Relaxed crystal structures

Ba2Ti11O24 (P-1), relaxed in HSE06:
{"group": "P-1", "cell": {"a": 7.471, "b": 7.672, "c": 7.814, "alpha": 83.98, "beta": 87.43, "gamma": 85.21}, "sites": [["Ba", "2i", 0.2639, 0.3261, 0.2823], ["Ti", "1a", 0, 0, 0], ["Ti", "2i", 0.2059, 0.0791, 0.6687], ["Ti", "2i", 0.6766, 0.2501, 0.0651], ["Ti", "2i", 0.5811, 0.1465, 0.7304], ["Ti", "2i", 0.7568, 0.5824, 0.1843], ["Ti", "2i", 0.1862, 0.7133, 0.5485], ["O", "2i", 0.2252, 0.9072, 0.1057], ["O", "2i", 0.1272, 0.1945, 0.8798], ["O", "2i", 0.8987, 0.1213, 0.1968], ["O", "2i", 0.7041, 0.3625, 0.6318], ["O", "2i", 0.6384, 0.7367, 0.3685], ["O", "2i", 0.3728, 0.6308, 0.7279], ["O", "2i", 0.9614, 0.8174, 0.4713], ["O", "2i", 0.4463, 0.958, 0.789], ["O", "2i", 0.7922, 0.4552, 0.9975], ["O", "2i", 0.4842, 0.2923, 0.9285], ["O", "2i", 0.9243, 0.4772, 0.3267], ["O", "2i", 0.301, 0.9348, 0.4767]]}
